Relaxed structures: GaAs/GaAs0.75Sb0.25 on GaAs0.75Sb0.25(001)

Each layer is strained to the substrate's lattice, and an alloy is one quasirandom cell.

A superlattice of the two layers (As42Ga48Sb6), relaxed in r2SCAN:
96
Lattice="8.1544 0 0 0 8.1544 0 0 0 33.9288" pbc="T T T"
Ga 8.151 4.07 0.634
Ga 0.021 0.008 0.669
Ga 4.059 0.083 0.747
Ga 4.082 3.99 0.708
As 2.021 0.019 2.109
As 6.135 0.018 2.073
As 2.022 4.059 2.064
As 6.134 4.057 2.067
Ga 6.119 6.114 3.445
Ga 2.018 2.047 3.489
Ga 6.139 2.038 3.479
Ga 2.037 6.108 3.455
As 4.081 2.042 4.846
As 4.08 6.112 4.84
As 8.153 6.112 4.846
As 8.153 2.042 4.885
Ga 4.08 4.078 6.237
Ga 0 8.147 6.246
Ga 4.078 8.153 6.234
Ga 8.152 4.084 6.25
As 2.042 4.08 7.628
As 6.113 4.08 7.629
As 2.042 8.151 7.628
As 6.113 8.151 7.628
Ga 2.039 2.039 9.014
Ga 6.115 2.041 9.012
Ga 2.041 6.115 9.018
Ga 6.114 6.113 9.016
As 4.079 2.041 10.401
As 8.152 2.041 10.401
As 4.08 6.113 10.4
As 8.152 6.113 10.401
Ga 0.001 4.078 11.796
Ga 4.076 4.079 11.791
Ga 4.083 8.151 11.778
Ga 8.149 8.153 11.783
As 2.043 8.15 13.144
As 2.042 4.08 13.186
As 6.113 4.08 13.182
As 6.112 8.151 13.178
Ga 2.05 2.015 14.54
Ga 6.107 2.037 14.561
Ga 2.039 6.138 14.556
Ga 6.115 6.117 14.575
As 0.013 2.019 15.908
As 4.068 2.021 15.957
As 0.01 6.135 15.955
As 4.066 6.134 15.961
Ga 0.074 4.053 17.272
Ga 3.997 4.077 17.314
Ga 4.081 0.001 17.391
Ga 8.151 0.026 17.355
As 2.02 0.017 18.749
As 2.016 4.056 18.742
As 6.137 0.025 18.801
Sb 6.133 4.065 18.799
Ga 1.964 6.116 20.094
Ga 2.031 2.033 20.179
Ga 6.224 6.213 20.248
Ga 6.12 1.956 20.326
As 0.072 6.132 21.647
Sb 4.038 6.128 21.649
As 0.053 2.023 21.654
As 4.021 2.019 21.652
Ga 0.092 4.075 23.045
Ga 0.109 0.002 23.063
Ga 3.962 0.087 23.142
Ga 3.98 3.982 23.119
As 2.018 0.015 24.584
Sb 6.129 0.016 24.583
As 2.021 4.063 24.578
Sb 6.128 4.06 24.584
Ga 2.022 2.025 25.991
Ga 2.036 6.13 25.977
Ga 6.129 2.038 26.187
Ga 6.111 6.115 26.159
As 0.057 2.024 27.464
As 4.021 2.026 27.468
As 0.05 6.13 27.465
As 4.021 6.131 27.467
Ga 0.109 4.063 28.809
Ga 3.963 4.079 28.833
Ga 0.029 0.017 28.882
Ga 4.046 0 28.904
As 2.021 0.015 30.319
As 6.132 0.024 30.272
As 2.019 4.06 30.319
Sb 6.128 4.066 30.278
Ga 1.951 6.118 31.669
Ga 6.221 6.217 31.722
Ga 2.034 2.031 31.754
Ga 6.116 1.953 31.804
As 0.009 2.019 33.176
As 4.065 2.016 33.184
As 0.019 6.136 33.179
Sb 4.072 6.133 33.168
